Relaxed crystal structures

Mn2Au5 (C2/m), relaxed in r2SCAN:
{"group": "C2/m", "cell": {"a": 9.296, "b": 3.918, "c": 6.54, "beta": 97.92}, "sites": [["Mn", "4i", 0.4246, 0, 0.2836], ["Au", "2a", 0, 0, 0], ["Au", "4i", 0.1359, 0, 0.429], ["Au", "4i", 0.2842, 0, 0.8541]]}

VCo2B4 (Immm), relaxed in r2SCAN:
{"group": "Immm", "cell": {"a": 2.957, "b": 2.972, "c": 12.227}, "sites": [["V", "2a", 0, 0, 0], ["Co", "4j", 0.5, 0, 0.1851], ["B", "4i", 0, 0, 0.4289], ["B", "4j", 0.5, 0, 0.3508]]}

MnPd6Bi (P4/mmm), relaxed in r2SCAN:
{"group": "P4/mmm", "cell": {"a": 4.011, "c": 7.973}, "sites": [["Mn", "1a", 0, 0, 0], ["Pd", "1c", 0.5, 0.5, 0], ["Pd", "1d", 0.5, 0.5, 0.5], ["Pd", "4i", 0, 0.5, 0.2378], ["Bi", "1b", 0, 0, 0.5]]}

MnPd6Bi (Fm-3m), relaxed in r2SCAN:
{"group": "Fm-3m", "cell": {"a": 8.01}, "sites": [["Mn", "4a", 0, 0, 0], ["Bi", "4b", 0.5, 0.5, 0.5], ["Pd", "24d", 0, 0.25, 0.25]]}

YMn2Ge2 (I4/mmm), no spin, relaxed in r2SCAN:
{"group": "I4/mmm", "cell": {"a": 3.939, "c": 10.384}, "sites": [["Y", "2a", 0, 0, 0], ["Mn", "4d", 0, 0.5, 0.25], ["Ge", "4e", 0, 0, 0.3745]]}
